Relaxed structures from a DFT study of these cases:
- the reaction Hf(NMe2)4 → C8H23HfN4* + H* (by C-H scission; Hf(NMe2)4 = tetrakis(dimethylamido)hafnium) at a full inhibitor layer of acetic acid (bound by AcOH → C2H3O2* + ½ H2; 7.6 per nm²), less one molecule per cell, on bare Ru(0001)
- the reaction Hf(NMe2)4 → Hf(NMe2)3* + NMe2* (Hf(NMe2)4 = tetrakis(dimethylamido)hafnium) at a full inhibitor layer of acetic acid (bound by AcOH → C2H3O2* + ½ H2; 7.6 per nm²), less one molecule per cell, on bare Ru(0001)
- tetrakis(dimethylamido)hafnium adsorbed on a full inhibitor layer of acetic acid (bound by AcOH → C2H3O2* + ½ H2; 7.6 per nm²), less one molecule per cell, on bare Ru(0001)
- the reaction [C2H3O2]* + Hf(NMe2)4 → NMe2* + [C2H3O2]Hf(NMe2)3* (Hf(NMe2)4 = tetrakis(dimethylamido)hafnium) at a full inhibitor layer of acetic acid (bound by AcOH → C2H3O2* + ½ H2; 7.6 per nm²), less one molecule per cell, on bare Ru(0001)
- the reaction Hf(NMe2)4 → C8H23HfN4* + H* (by C-H scission; Hf(NMe2)4 = tetrakis(dimethylamido)hafnium) at a full inhibitor layer of acetic acid (bound by AcOH → C2H3O2* + ½ H2; 7.6 per nm²) on bare Ru(0001)
- tetrakis(dimethylamido)hafnium adsorbed on a full inhibitor layer of acetic acid (bound by AcOH → C2H3O2* + ½ H2; 7.6 per nm²) on bare Ru(0001)
- the reaction Hf(NMe2)4 → Hf(NMe2)3* + NMe2* (Hf(NMe2)4 = tetrakis(dimethylamido)hafnium) at a full inhibitor layer of acetic acid (bound by AcOH → C2H3O2* + ½ H2; 7.6 per nm²) on bare Ru(0001)
- the reaction [C2H3O2]* + Hf(NMe2)4 → NMe2* + [C2H3O2]Hf(NMe2)3* (Hf(NMe2)4 = tetrakis(dimethylamido)hafnium) at a full inhibitor layer of acetic acid (bound by AcOH → C2H3O2* + ½ H2; 7.6 per nm²) on bare Ru(0001)

They can include metastable forms and reference structures, such as a clean host or a free molecule. Learned potentials proposed many of the starting structures, and made any amorphous part.

A slab (C22H33O22Ru100), relaxed in r2SCAN+rVV10 with the first 50 atoms held:
177
Lattice="13.485 0 0 -6.7425 11.6784 0 0 0 25" pbc="T T F"
Ru 0 1.557 6
Ru 2.697 1.557 6
Ru 5.394 1.557 6
Ru 8.091 1.557 6
Ru 10.788 1.557 6
Ru -1.349 3.893 6
Ru 1.348 3.893 6
Ru 4.045 3.893 6
Ru 6.742 3.893 6
Ru 9.439 3.893 6
Ru -2.697 6.229 6
Ru 0 6.229 6
Ru 2.697 6.229 6
Ru 5.394 6.229 6
Ru 8.091 6.229 6
Ru -4.046 8.564 6
Ru -1.349 8.564 6
Ru 1.348 8.564 6
Ru 4.045 8.564 6
Ru 6.742 8.564 6
Ru -5.394 10.9 6
Ru -2.697 10.9 6
Ru 0 10.9 6
Ru 2.697 10.9 6
Ru 5.394 10.9 6
Ru 1.348 0.779 8.126
Ru 4.045 0.779 8.126
Ru 6.742 0.779 8.126
Ru 9.439 0.779 8.126
Ru 12.136 0.779 8.126
Ru 0 3.114 8.126
Ru 2.697 3.114 8.126
Ru 5.394 3.114 8.126
Ru 8.091 3.114 8.126
Ru 10.788 3.114 8.126
Ru -1.349 5.45 8.126
Ru 1.348 5.45 8.126
Ru 4.045 5.45 8.126
Ru 6.742 5.45 8.126
Ru 9.439 5.45 8.126
Ru -2.697 7.786 8.126
Ru 0 7.786 8.126
Ru 2.697 7.786 8.126
Ru 5.394 7.786 8.126
Ru 8.091 7.786 8.126
Ru -4.046 10.121 8.126
Ru -1.349 10.121 8.126
Ru 1.348 10.121 8.126
Ru 4.045 10.121 8.126
Ru 6.742 10.121 8.126
Ru 0.002 1.565 10.246
Ru 9.435 3.883 10.245
Ru -2.694 6.23 10.246
Ru 8.079 6.234 10.248
Ru -4.045 8.56 10.245
Ru 4.052 8.56 10.249
Ru 6.74 8.56 10.248
Ru -5.396 10.899 10.245
Ru 5.393 10.905 10.242
Ru 2.702 1.558 10.262
Ru 5.396 1.557 10.262
Ru 8.093 1.55 10.256
Ru 10.788 1.56 10.258
Ru -1.349 3.892 10.254
Ru 1.351 3.898 10.259
Ru 4.052 3.894 10.267
Ru 6.743 3.892 10.255
Ru 0.002 6.231 10.257
Ru 2.701 6.224 10.264
Ru 5.393 6.22 10.258
Ru -1.351 8.567 10.257
Ru 1.353 8.564 10.255
Ru -2.7 10.899 10.261
Ru -0.005 10.898 10.261
Ru 2.701 10.897 10.262
Ru 9.425 5.483 12.246
Ru 1.343 0.744 12.287
Ru 6.768 0.747 12.303
Ru 4.061 0.79 12.313
Ru 9.485 0.782 12.313
Ru 12.134 0.78 12.283
Ru 0.021 3.118 12.295
Ru 2.664 3.127 12.307
Ru 5.386 3.088 12.304
Ru 8.088 3.11 12.296
Ru 10.788 3.153 12.296
Ru -1.373 5.447 12.287
Ru 1.341 5.488 12.305
Ru 4.07 5.452 12.316
Ru 6.795 5.454 12.308
Ru -2.71 7.793 12.291
Ru 0.016 7.777 12.294
Ru 2.734 7.814 12.297
Ru 5.437 7.767 12.272
Ru 8.076 7.794 12.269
Ru -4.1 10.122 12.292
Ru -1.384 10.095 12.312
Ru 1.332 10.135 12.299
Ru 4.078 10.083 12.296
Ru 6.727 10.098 12.253
O 1.297 0.49 14.346
O 11.998 0.774 14.327
O 5.295 2.869 14.343
O 0.192 3.105 14.341
O -1.577 5.361 14.35
O 7.425 5.388 14.32
O 0.106 7.633 14.34
O -2.719 7.946 14.344
O 6.901 0.557 14.352
O 9.755 0.807 14.376
O 4.151 0.942 14.387
O 2.43 3.132 14.359
O 8.059 3.24 14.365
O 10.822 3.405 14.369
O 1.247 5.709 14.36
O 2.869 8.028 14.364
O 4.165 9.847 14.365
O -1.584 9.884 14.37
O -4.44 10.171 14.361
O 1.249 10.281 14.361
H 3.497 5.822 14.465
H 5.071 4.897 14.594
H 5.111 6.694 14.645
C 10.889 0.807 14.931
C 1.308 3.065 14.938
C 7.764 4.321 14.936
C -2.134 4.396 14.943
C 4.523 5.797 14.86
C 0.699 6.692 14.939
C -2.192 8.931 14.936
C -5.013 11.142 14.937
C 0.696 11.258 14.939
C 4.73 1.913 14.953
C 3.527 8.925 14.959
C 10.963 0.852 16.426
C 4.781 1.979 16.444
C 1.276 2.94 16.425
C 7.816 4.395 16.426
C -2.174 4.453 16.441
C 0.733 6.732 16.432
C 3.635 8.869 16.447
C -2.286 8.963 16.431
C -5.23 11.055 16.417
C 0.648 11.257 16.435
C 4.384 5.673 16.456
H 11.616 1.674 16.716
H 0.37 2.418 16.727
H 8.505 5.189 16.719
H 4.646 8.546 16.708
H -0.393 11.153 16.743
H -6.211 11.461 16.66
H 7.752 0.536 16.81
H 5.825 2.053 16.75
H 2.158 2.418 16.782
H 4.279 2.894 16.77
H 8.132 3.443 16.846
H 10.573 3.762 16.838
H -1.187 4.183 16.821
H 6.839 4.703 16.807
H -2.395 5.47 16.764
H 1.601 6.186 16.803
H -0.179 6.266 16.81
H 0.746 7.768 16.767
H -3.084 8.307 16.773
H -1.338 8.623 16.849
H -5.143 10.026 16.758
H -2.462 9.983 16.768
H 1.233 10.439 16.846
H 4.678 11.607 16.784
H 9.981 0.979 16.873
H 4.325 1.099 16.895
H 1.315 3.939 16.86
O 3.428 4.988 16.853
H 2.947 8.143 16.867
H 3.46 9.857 16.87
H -4.482 11.667 16.924
O 5.288 6.249 17.074
